Relaxed structures from a DFT study of these cases:
- an O vacancy with added NH near the interface of amorphous HfO2 on amorphous InGaZn4O7
- an O vacancy near the interface of amorphous HfO2 on amorphous InGaZn4O7

They can include metastable forms and reference structures, such as a clean host or a free molecule. Learned potentials proposed many of the starting structures, and made any amorphous part.

A periodic cell (Ga11HHf40In11NO156Zn44, charge +3, net moment 1 μB), relaxed in HSE06:
264
Lattice="11 0 0 0 11 0 0 0 26.5684" pbc="T T T"
O 4.382 8.609 0.105
O 10.911 7.137 0.537
O 2.943 6.479 0.625
O 9.718 9.514 0.846
In 1.527 2.498 0.854
O 6.75 8.974 0.91
Zn 0.201 10.777 1.025
Zn 7.322 7.109 1.084
O 6.17 5.539 1.282
Zn 5.893 1.799 1.43
Zn 2.86 8.366 1.425
O 1.333 4.459 1.471
In 7.979 10.505 1.536
O 5.166 10.984 1.492
O 1.851 9.942 1.585
Zn 4.411 5.984 1.938
O 10.906 1.568 1.988
Zn 3.337 0.042 2.175
O 7.824 1.42 2.238
Zn 10.168 7.926 2.185
O 2.657 1.841 2.468
Zn 5.535 9.165 2.521
O 5.401 3.239 2.582
O 8.92 4.082 2.635
Ga 9.326 2.321 2.724
Zn 6.939 4.353 2.669
O 8.436 7.188 2.753
O 4.252 7.783 2.827
Zn 1.494 5.119 3.245
O 3.474 5.391 3.601
O 0.127 6.457 3.642
O 7.096 9.924 3.572
Zn 1 1.765 3.718
In 3.757 3.175 3.746
O 10.26 9.108 3.945
O 4.062 10.495 3.982
In 9.087 5.627 4.089
Zn 8.195 8.537 4.347
Zn 5.846 0.191 4.419
O 1.745 3.454 4.431
O 9.945 1.791 4.468
Ga 3.695 7.039 4.522
O 7.145 4.787 4.607
O 2.228 8.281 4.653
Zn 10.081 10.869 4.749
Ga 0.428 7.887 4.764
O 5.05 2.003 5.026
O 1.309 0.242 5.1
Ga 2.788 9.992 5.143
Zn 6.401 3.286 5.468
O 8.309 7.106 5.647
O 5.101 7.33 5.657
O 10.054 4.845 5.836
Zn 1.04 4.529 5.937
Zn 6.553 6.062 6.044
Zn 9.562 2.95 6.082
O 2.359 5.913 6.282
O 8.975 10.392 6.271
O 6.096 10.809 6.418
O 0.094 7.798 6.565
Ga 1.196 1.239 6.679
Zn 5.441 8.938 6.677
Zn 4.699 1.235 6.764
O 7.797 2.325 6.814
O 3.473 9.571 6.825
O 5.419 4.428 6.871
O 0.412 2.852 6.955
Ga 7.723 0.439 7.078
In 9.498 6.417 7.277
O 2.879 1.117 7.413
Zn 3.717 5.108 7.423
Zn 10.273 9.418 7.365
Zn 2 7.402 7.498
O 0.246 0.092 7.778
O 7.684 5.42 7.984
O 6.427 8.23 8.293
In 6.624 3.536 8.394
Ga 2.761 10.398 8.408
O 5.256 1.938 8.509
O 1.726 8.871 8.735
Zn 0.613 3.775 8.759
O 2.589 4.021 8.824
O 10.72 5.511 8.76
O 3.596 6.702 8.789
O 9.583 8.222 8.835
O 7.675 0.118 8.947
Zn 3.308 2.253 9.187
Zn 4.609 8.258 9.296
Ga 0.266 0.755 9.501
In 6.641 6.283 9.531
Zn 5.754 0.439 9.615
In 7.868 9.111 9.608
O 4.271 10.147 9.587
O 2.072 0.574 9.813
O 10.718 2.419 9.857
O 5.37 4.691 10.096
In 0.381 8.871 10.242
O 7.469 3.096 10.317
In 3.354 5.33 10.375
Ga 10.18 5.984 10.418
O 10.188 10.574 10.417
Zn 8.174 1.319 10.625
O 5.912 7.777 10.737
O 8.334 6.195 10.883
O 3.925 2.003 11.058
O 0.215 7.178 11.331
O 6.447 0.735 11.421
Zn 5.661 2.893 11.379
Zn 8.35 4.285 11.528
In 3.451 10.905 11.52
O 10.303 4.502 11.607
O 8.104 9.171 11.698
Zn 10.802 2.604 11.776
O 1.653 9.757 11.826
O 2.227 4.425 11.872
O 3.519 6.802 12.063
Zn 9.512 10.46 12.23
Ga 5.055 7.748 12.342
O 9.174 1.446 12.409
Zn 2.685 2.611 12.413
Zn 8.073 7.357 12.542
Zn 2.053 8.043 12.593
O 4.725 9.52 12.626
Zn 6.575 10.277 12.654
O 0.986 1.736 13.04
Zn 0.068 5.493 13.069
O 5.586 3.558 13.287
Zn 2.794 5.331 13.437
O 3.866 0.809 13.507
H 7.08 3.784 13.482
O 8.093 3.906 13.461
O 6.244 7.041 13.548
Zn 1.153 10.729 13.742
O 9.416 6.607 13.794
O 1.328 6.742 13.906
O 10.231 9.852 13.924
Ga 8.638 2.197 14.041
O 2.279 9.221 14.349
O 2.857 3.163 14.408
Zn 5.538 5.248 14.425
Zn 10.695 7.958 14.415
O 7.222 9.637 14.376
O 10.706 4.103 14.578
Zn 4.067 10.135 14.602
Hf 4.703 2.232 14.691
N 6.973 1.497 14.833
Hf 0.989 2.544 15.015
O 3.545 5.819 15.116
O 9.746 1.571 15.404
Hf 9.14 5.24 15.367
Hf 8.894 10.254 15.408
O 7.181 5.841 15.517
O 4.526 8.407 15.513
O 1.315 0.64 15.582
Hf 6.599 7.914 15.573
Hf 2.514 7.661 15.651
O 7.336 0.887 15.988
O 5.088 3.896 16.01
O 8.619 8.305 16.029
O 4.684 0.831 16.141
O 8.185 3.687 16.19
O 0.554 7.779 16.169
O 1.699 3.464 16.737
O 10.254 9.98 16.799
Hf 3.355 4.74 16.928
O 9.582 5.994 17.147
O 5.721 6.788 17.131
O 6.215 9.372 17.111
O 2.695 9.203 17.194
Hf 1.245 10.613 17.322
Hf 8.854 2.185 17.405
Hf 6.601 4.882 17.407
O 3.048 6.651 17.478
Hf 5.851 0.299 17.636
Hf 10.165 7.954 17.589
Hf 4.553 8.284 17.884
O 10.505 1.051 18.208
O 10.134 3.565 18.242
O 2.133 1.074 18.276
O 7.811 0.579 18.432
O 7.33 3.148 18.414
O 4.778 4.505 18.39
Hf 0.941 2.595 18.595
O 8.7 8.752 18.841
O 4.645 10.17 18.833
O 7.576 5.991 18.875
O 0.306 9.396 18.905
O 2.255 4.185 19.143
O 0.111 6.665 19.141
O 5.234 1.709 19.195
Hf 9.42 5.239 19.298
Hf 9.433 10.629 19.532
O 5.454 7.689 19.722
Hf 4.16 3.505 20.049
Hf 7.549 7.796 20.192
Hf 7.154 2.21 20.317
Hf 1.56 5.754 20.317
Hf 4.34 0.205 20.485
O 8.961 1.318 20.591
O 0.572 2.294 20.561
O 8.509 3.861 20.572
O 2.593 7.581 20.605
O 2.381 10.633 20.619
Hf 1.19 9.069 20.688
O 10.786 4.803 20.872
O 8.899 6.595 20.968
O 3.338 1.943 21.061
O 5.836 3.598 21.095
O 10.824 10.564 21.135
O 3.448 5.068 21.236
O 8.346 9.646 21.16
O 6.197 0.597 21.286
Hf 4.622 7.509 21.606
Hf 9.888 2.864 21.651
O 4.627 9.605 21.79
Hf 1.565 1.085 21.856
O 10.945 8.014 22.049
O 6.63 8.138 22.083
O 1.308 5.921 22.4
O 5.723 6.003 22.537
O 7.764 2.567 22.63
Hf 10.022 6.037 22.588
Hf 6.476 10.16 22.674
Hf 9.798 9.871 22.82
O 1.677 3.197 22.942
O 1.658 9.637 22.895
O 10.804 1.31 22.971
Hf 6.502 4.182 22.977
Hf 2.879 4.667 23.18
O 10.209 4.041 23.292
O 3.523 7.314 23.326
O 8.158 5.536 23.444
Hf 1.484 7.685 23.519
O 8.224 10.908 23.518
O 4.583 3.562 23.639
O 2.491 0.957 23.679
O 8.836 8.214 23.676
Hf 7.02 7.178 24.031
O 5.688 0.66 24.14
O 5.998 8.961 24.449
O 10.88 6.744 24.506
Hf 7.693 1.528 24.646
Hf 0.426 2.54 24.565
O 10.773 9.663 24.652
Hf 4.054 1.91 24.842
O 2.372 5.734 24.845
O 7.154 3.604 24.949
Hf 1.849 10.458 24.882
Zn 9.068 4.171 24.989
O 9.472 2.112 25.149
O 5.559 6.124 25.171
O 2.14 8.466 25.277
Hf 3.877 7.174 25.445
O 2.352 2.94 25.545
Hf 9.809 8.136 25.648
O 3.639 0.049 25.74
O 10.911 4.144 25.804
O 8.122 7.097 25.85
O 0.83 0.878 25.978
Hf 5.517 10.187 26.08
Zn 5.886 4.42 26.246
O 7.253 0.364 26.254
O 5.112 2.602 26.358
Hf 1.064 5.652 26.455

A periodic cell (Ga11HHf40In11NO156Zn44, charge +2), relaxed in HSE06:
264
Lattice="11 0 0 0 11 0 0 0 26.5684" pbc="T T T"
O 4.375 8.595 0.106
O 10.906 7.122 0.527
O 2.933 6.471 0.63
In 1.529 2.479 0.848
O 9.717 9.501 0.839
O 6.745 8.96 0.916
Zn 0.204 10.76 1.024
Zn 7.323 7.097 1.084
O 6.171 5.525 1.286
Zn 5.898 1.78 1.419
Zn 2.863 8.355 1.444
O 1.324 4.442 1.462
In 7.979 10.491 1.536
O 5.161 10.969 1.49
O 1.85 9.929 1.607
Zn 4.42 5.997 1.943
O 10.914 1.557 1.992
Zn 3.338 0.033 2.183
O 7.84 1.408 2.238
Zn 10.171 7.919 2.175
O 2.665 1.838 2.467
Zn 5.531 9.155 2.532
O 5.432 3.209 2.594
O 8.932 4.076 2.644
Ga 9.336 2.314 2.729
Zn 6.95 4.349 2.674
O 8.443 7.184 2.75
O 4.247 7.774 2.851
Zn 1.503 5.116 3.227
O 3.485 5.374 3.59
O 0.141 6.465 3.632
O 7.093 9.922 3.576
Zn 1.01 1.768 3.721
In 3.772 3.17 3.741
O 10.259 9.12 3.938
O 4.069 10.506 3.997
In 9.101 5.631 4.096
Zn 8.204 8.543 4.344
Zn 5.853 0.194 4.434
O 1.758 3.461 4.428
O 9.96 1.8 4.475
O 7.159 4.8 4.611
Ga 3.675 7.003 4.568
O 2.23 8.293 4.632
Ga 0.432 7.902 4.753
Zn 10.092 10.876 4.764
O 5.065 2.01 5.036
O 1.32 0.249 5.105
Ga 2.795 9.992 5.151
Zn 6.417 3.297 5.467
O 8.337 7.116 5.641
O 5.117 7.33 5.659
O 10.085 4.867 5.84
Zn 1.077 4.563 5.929
Zn 9.595 2.968 6.092
Zn 6.579 6.074 6.068
O 2.425 5.965 6.226
O 8.982 10.4 6.281
O 6.101 10.82 6.435
O 0.127 7.823 6.558
Ga 1.221 1.259 6.68
Zn 5.454 8.938 6.684
Zn 4.732 1.272 6.789
O 7.821 2.336 6.817
O 3.449 9.519 6.839
O 0.455 2.884 6.948
O 5.431 4.424 6.869
Ga 7.735 0.447 7.096
In 9.52 6.454 7.288
O 2.908 1.107 7.403
Zn 3.743 5.138 7.429
Zn 10.304 9.443 7.381
Zn 2.062 7.486 7.464
O 0.244 0.138 7.773
O 7.683 5.461 7.962
O 6.449 8.25 8.292
In 6.659 3.56 8.392
Ga 2.771 10.407 8.422
O 5.278 1.961 8.541
O 1.699 8.912 8.747
Zn 0.631 3.799 8.767
O 2.611 4.059 8.815
O 10.718 5.521 8.762
O 3.598 6.743 8.766
O 9.589 8.239 8.818
O 7.677 0.141 8.965
Zn 3.31 2.283 9.196
Zn 4.648 8.274 9.298
Ga 0.283 0.78 9.508
Zn 5.767 0.436 9.642
In 6.691 6.29 9.57
In 7.877 9.127 9.635
O 4.279 10.16 9.596
O 2.095 0.61 9.803
O 10.755 2.449 9.863
O 5.376 4.718 10.076
O 7.522 3.167 10.314
In 0.355 8.886 10.265
In 3.374 5.392 10.37
Ga 10.195 5.977 10.434
O 10.206 10.608 10.415
Zn 8.186 1.367 10.632
O 5.937 7.804 10.735
O 8.358 6.192 10.907
O 3.914 2.045 11.067
Zn 5.683 2.882 11.273
O 0.266 7.168 11.321
O 6.437 0.832 11.438
In 3.446 10.943 11.532
O 10.355 4.521 11.623
Zn 8.372 4.305 11.658
O 8.2 9.148 11.666
Zn 10.785 2.613 11.799
O 1.643 9.807 11.833
O 2.301 4.476 11.884
O 3.547 6.909 12.05
Zn 9.458 10.495 12.233
O 9.174 1.478 12.392
Ga 5.102 7.864 12.353
Zn 2.723 2.66 12.465
Zn 8.079 7.424 12.562
Zn 2.07 8.108 12.613
O 4.753 9.62 12.663
O 1.016 1.773 13.041
Zn 0.096 5.545 13.076
Zn 6.435 10.748 13.055
O 5.662 3.596 13.229
H 6.662 3.69 13.386
Zn 2.815 5.442 13.406
O 3.899 0.86 13.504
O 8.174 3.957 13.545
O 6.224 7.03 13.54
Zn 1.098 10.753 13.735
O 9.43 6.635 13.786
O 1.332 6.815 13.949
O 10.201 9.902 13.942
Ga 8.512 2.208 14.037
Zn 5.533 5.315 14.444
Zn 10.647 8.008 14.441
O 2.285 9.28 14.358
O 7.209 9.496 14.36
O 2.924 3.159 14.454
N 6.918 1.304 14.622
O 10.838 4.189 14.608
Zn 4.032 10.166 14.644
Hf 4.796 2.175 14.744
Hf 1.021 2.571 15.008
O 3.57 5.842 15.089
Hf 9.124 5.175 15.272
O 9.703 1.659 15.395
Hf 8.799 10.269 15.402
O 7.182 5.858 15.524
O 4.508 8.405 15.524
O 1.247 0.641 15.579
Hf 6.595 7.887 15.573
Hf 2.509 7.696 15.656
O 7.324 0.805 15.975
O 5.129 3.896 15.962
O 8.607 8.287 16.033
O 4.647 0.793 16.158
O 8.14 3.715 16.235
O 0.553 8.034 16.188
O 1.735 3.438 16.766
Hf 3.366 4.725 16.866
O 10.07 10.056 16.898
O 9.634 5.986 17.058
O 5.662 6.732 17.13
O 6.214 9.322 17.128
O 2.714 9.203 17.214
Hf 8.817 2.152 17.346
Hf 1.178 10.55 17.278
Hf 6.607 4.855 17.384
O 2.989 6.617 17.45
Hf 5.869 0.258 17.628
Hf 10.1 7.934 17.556
Hf 4.543 8.252 17.887
O 10.462 1.056 18.242
O 10.13 3.542 18.203
O 2.068 0.994 18.254
O 7.297 3.112 18.405
O 4.748 4.448 18.352
O 7.778 0.57 18.463
Hf 0.926 2.555 18.582
O 7.611 5.978 18.829
O 4.673 10.13 18.848
O 8.694 8.72 18.869
O 0.294 9.363 18.882
O 0.094 6.627 19.13
O 5.214 1.672 19.184
O 2.227 4.132 19.195
Hf 9.44 5.2 19.253
Hf 9.433 10.618 19.477
O 5.451 7.632 19.725
Hf 4.15 3.478 20.032
Hf 7.544 7.753 20.199
Hf 7.151 2.172 20.283
Hf 1.548 5.723 20.306
Hf 4.338 0.174 20.482
O 8.509 3.819 20.542
O 8.942 1.266 20.613
O 0.556 2.256 20.559
O 2.584 7.557 20.596
O 2.378 10.598 20.617
Hf 1.175 9.043 20.658
O 10.777 4.773 20.864
O 3.326 1.916 21.047
O 8.881 6.545 20.97
O 5.833 3.562 21.083
O 10.807 10.527 21.11
O 3.464 5.067 21.229
O 8.306 9.614 21.182
O 6.183 0.579 21.294
Hf 9.871 2.824 21.637
Hf 4.61 7.463 21.599
Hf 1.561 1.055 21.843
O 4.633 9.565 21.781
O 10.935 7.987 22.034
O 6.617 8.086 22.088
O 1.302 5.897 22.394
O 7.774 2.544 22.638
O 5.711 5.963 22.555
Hf 10.02 6 22.571
Hf 6.494 10.116 22.646
Hf 9.786 9.847 22.798
O 1.683 3.182 22.939
O 1.641 9.62 22.885
O 10.808 1.274 22.971
Hf 6.495 4.142 22.966
Hf 2.884 4.654 23.169
O 10.209 4.006 23.28
O 3.512 7.29 23.324
O 8.156 5.503 23.451
Hf 1.473 7.668 23.503
O 8.222 10.881 23.524
O 4.579 3.532 23.633
O 2.495 0.935 23.667
O 8.825 8.189 23.674
Hf 7.011 7.145 24.033
O 5.685 0.643 24.151
O 6.003 8.941 24.447
O 10.877 6.723 24.498
Hf 7.69 1.504 24.638
Hf 0.421 2.526 24.552
O 10.763 9.64 24.639
Hf 4.051 1.884 24.837
O 2.373 5.707 24.846
Hf 1.837 10.441 24.866
O 7.135 3.576 24.95
Zn 9.056 4.15 24.972
O 9.468 2.096 25.147
O 5.547 6.113 25.186
O 2.131 8.45 25.265
Hf 3.862 7.161 25.447
O 2.34 2.914 25.539
Hf 9.803 8.117 25.633
O 3.629 0.024 25.735
O 10.901 4.132 25.794
O 8.117 7.076 25.851
O 0.823 0.855 25.974
Hf 5.513 10.17 26.071
Zn 5.872 4.402 26.246
O 7.244 0.355 26.263
O 5.083 2.593 26.367
Hf 1.055 5.635 26.445

A periodic cell (Ga11HHf40In11NO156Zn44, charge +2), relaxed in HSE06:
264
Lattice="11 0 0 0 11 0 0 0 26.5684" pbc="T T T"
O 4.365 8.584 0.116
O 10.893 7.111 0.537
O 2.92 6.464 0.639
In 1.518 2.471 0.85
O 9.708 9.494 0.838
O 6.738 8.953 0.915
Zn 0.197 10.752 1.026
Zn 7.317 7.091 1.087
O 6.166 5.52 1.285
Zn 5.892 1.767 1.413
O 1.317 4.434 1.469
Zn 2.851 8.348 1.453
In 7.971 10.484 1.537
O 5.149 10.958 1.493
O 1.838 9.921 1.621
Zn 4.418 5.997 1.946
O 10.909 1.548 1.994
Zn 3.328 0.027 2.189
O 7.838 1.4 2.245
Zn 10.168 7.922 2.181
O 2.66 1.835 2.467
Zn 5.524 9.148 2.532
O 5.431 3.206 2.577
O 8.935 4.074 2.638
Ga 9.334 2.312 2.73
Zn 6.951 4.343 2.67
O 8.44 7.183 2.751
O 4.238 7.771 2.857
Zn 1.507 5.118 3.226
O 3.487 5.371 3.59
O 0.145 6.467 3.637
O 7.087 9.916 3.572
Zn 1.01 1.773 3.721
In 3.779 3.169 3.733
O 10.256 9.124 3.937
O 4.066 10.517 4.005
In 9.106 5.63 4.091
Zn 8.204 8.546 4.346
Zn 5.856 0.201 4.421
O 1.766 3.461 4.432
O 9.966 1.81 4.478
O 7.168 4.801 4.602
Ga 3.664 7.001 4.575
O 2.226 8.304 4.629
Ga 0.431 7.909 4.755
Zn 10.094 10.884 4.76
O 5.08 2.021 5.025
O 1.316 0.252 5.106
Ga 2.792 9.997 5.156
Zn 6.439 3.298 5.477
O 8.344 7.12 5.642
O 5.119 7.332 5.654
O 10.098 4.877 5.842
Zn 1.09 4.577 5.919
Zn 6.59 6.081 6.05
Zn 9.602 2.978 6.098
O 2.433 5.994 6.206
O 8.972 10.406 6.267
O 6.099 10.82 6.422
O 0.129 7.843 6.563
Ga 1.224 1.274 6.672
Zn 5.458 8.942 6.671
Zn 4.738 1.276 6.771
O 7.827 2.346 6.811
O 3.443 9.506 6.844
O 5.451 4.451 6.856
O 0.47 2.904 6.951
Ga 7.729 0.459 7.086
In 9.536 6.461 7.286
O 2.913 1.105 7.385
Zn 3.765 5.176 7.394
Zn 10.291 9.465 7.373
Zn 2.082 7.529 7.455
O 0.22 0.174 7.764
O 7.72 5.464 7.968
O 6.46 8.26 8.282
In 6.643 3.591 8.41
Ga 2.783 10.428 8.424
O 5.29 1.973 8.508
O 3.612 6.772 8.742
Zn 0.664 3.842 8.755
O 2.645 4.078 8.784
O 10.753 5.565 8.777
O 9.589 8.281 8.832
O 1.697 8.947 8.753
O 7.672 0.154 8.952
Zn 3.337 2.302 9.185
Zn 4.656 8.296 9.296
Ga 0.292 0.834 9.488
In 6.727 6.352 9.544
O 4.288 10.181 9.602
Zn 5.769 0.486 9.661
In 7.866 9.161 9.651
O 2.098 0.642 9.79
O 10.79 2.506 9.871
O 5.441 4.77 10.029
In 0.327 8.951 10.243
O 7.53 3.128 10.31
In 3.437 5.389 10.33
Ga 10.238 6.035 10.448
O 10.189 10.688 10.406
Zn 8.248 1.342 10.621
O 5.978 7.878 10.733
O 8.388 6.214 10.902
O 3.979 2.033 11.024
O 0.278 7.25 11.328
O 6.51 0.802 11.449
Zn 5.745 2.841 11.381
Zn 8.425 4.303 11.534
In 3.448 10.968 11.526
O 10.388 4.561 11.636
O 8.25 9.163 11.677
Zn 10.881 2.654 11.8
O 1.626 9.87 11.842
O 2.413 4.431 11.86
O 3.56 6.975 11.967
Zn 9.501 10.516 12.245
Ga 5.115 7.914 12.343
O 9.257 1.511 12.396
Zn 2.842 2.654 12.531
Zn 8.095 7.438 12.573
Zn 2.049 8.137 12.556
O 4.756 9.667 12.712
O 1.076 1.856 13.089
Zn 0.074 5.535 13.14
Zn 6.496 10.715 13.056
O 5.623 3.559 13.235
Zn 2.872 5.513 13.302
O 3.848 0.967 13.46
H 7.16 3.813 13.482
O 8.162 3.922 13.47
O 6.232 7.037 13.508
O 9.432 6.632 13.815
Zn 1.129 10.773 13.76
O 1.371 6.804 13.88
O 10.218 9.899 13.948
Ga 8.602 2.159 14.047
Zn 5.585 5.258 14.308
Zn 10.684 8.011 14.417
O 2.292 9.277 14.359
O 7.242 9.445 14.353
N 7.002 1.271 14.607
O 10.787 4.196 14.637
Hf 4.872 2.211 14.689
O 2.956 3.202 14.688
Zn 4.023 10.206 14.696
O 3.65 5.85 14.977
Hf 1 2.573 15.065
O 9.785 1.695 15.42
Hf 9.148 5.238 15.382
Hf 8.813 10.199 15.423
O 7.179 5.829 15.49
O 4.515 8.398 15.547
O 1.297 0.644 15.598
Hf 2.511 7.652 15.621
Hf 6.583 7.854 15.569
O 5.211 3.865 15.946
O 7.383 0.777 15.969
O 4.705 0.699 16.057
O 8.604 8.253 16.075
O 8.165 3.706 16.208
O 0.54 7.786 16.155
Hf 3.368 4.637 16.669
O 1.64 3.479 16.831
O 10.209 9.967 16.804
O 5.69 6.72 17.133
O 6.226 9.296 17.137
O 9.577 5.972 17.171
O 2.665 9.152 17.205
O 3.016 6.534 17.339
Hf 1.209 10.577 17.314
Hf 8.815 2.144 17.356
Hf 6.569 4.835 17.377
Hf 5.867 0.226 17.603
Hf 10.153 7.93 17.592
Hf 4.527 8.223 17.86
O 10.449 1.012 18.227
O 2.08 1.035 18.283
O 10.08 3.523 18.257
O 4.665 4.4 18.278
O 7.773 0.547 18.449
O 7.277 3.1 18.386
Hf 0.886 2.565 18.621
O 4.63 10.119 18.805
O 7.547 5.951 18.878
O 8.696 8.717 18.87
O 0.293 9.367 18.902
O 5.2 1.653 19.156
O 0.082 6.63 19.161
O 2.151 4.079 19.326
Hf 9.386 5.202 19.301
Hf 9.409 10.608 19.525
O 5.419 7.625 19.713
Hf 4.11 3.486 20.005
Hf 7.511 7.748 20.183
Hf 7.11 2.162 20.267
Hf 1.511 5.713 20.341
Hf 4.309 0.165 20.451
O 8.903 1.262 20.616
O 0.491 2.236 20.584
O 8.454 3.81 20.567
O 2.564 7.551 20.596
O 2.346 10.61 20.624
Hf 1.166 9.039 20.69
O 10.724 4.774 20.902
O 3.315 1.915 21.035
O 8.853 6.558 20.982
O 5.798 3.545 21.073
O 10.773 10.507 21.141
O 3.479 5.102 21.23
O 8.269 9.61 21.182
O 6.147 0.571 21.282
Hf 4.581 7.432 21.588
Hf 9.821 2.816 21.668
O 4.606 9.552 21.754
Hf 1.55 1.08 21.851
O 10.923 7.966 22.051
O 6.586 8.072 22.081
O 1.289 5.879 22.415
O 5.696 5.945 22.564
Hf 9.986 6.002 22.596
Hf 6.448 10.107 22.639
O 7.757 2.518 22.653
Hf 9.748 9.81 22.81
O 1.688 3.179 22.94
O 1.648 9.589 22.892
O 10.796 1.282 22.984
Hf 6.479 4.121 22.958
Hf 2.891 4.655 23.169
O 10.192 3.998 23.307
O 3.501 7.274 23.33
O 8.13 5.482 23.452
Hf 1.461 7.649 23.521
O 8.19 10.848 23.535
O 4.571 3.516 23.635
O 2.478 0.924 23.672
O 8.818 8.138 23.661
Hf 6.982 7.127 24.025
O 5.666 0.626 24.151
O 5.98 8.925 24.446
O 10.867 6.701 24.52
Hf 7.676 1.487 24.642
Hf 0.408 2.522 24.558
O 10.745 9.615 24.635
Hf 4.034 1.872 24.839
O 2.367 5.691 24.855
Hf 1.822 10.427 24.866
O 7.12 3.561 24.953
Zn 9.038 4.128 24.994
O 9.452 2.076 25.157
O 5.529 6.1 25.192
O 2.116 8.437 25.279
O 2.326 2.902 25.544
Hf 3.85 7.151 25.457
Hf 9.788 8.096 25.644
O 3.614 0.008 25.736
O 10.885 4.115 25.817
O 8.099 7.065 25.848
O 0.811 0.839 25.975
Hf 5.499 10.157 26.073
Zn 5.859 4.39 26.25
O 7.222 0.351 26.272
O 5.067 2.58 26.366
Hf 1.043 5.624 26.45
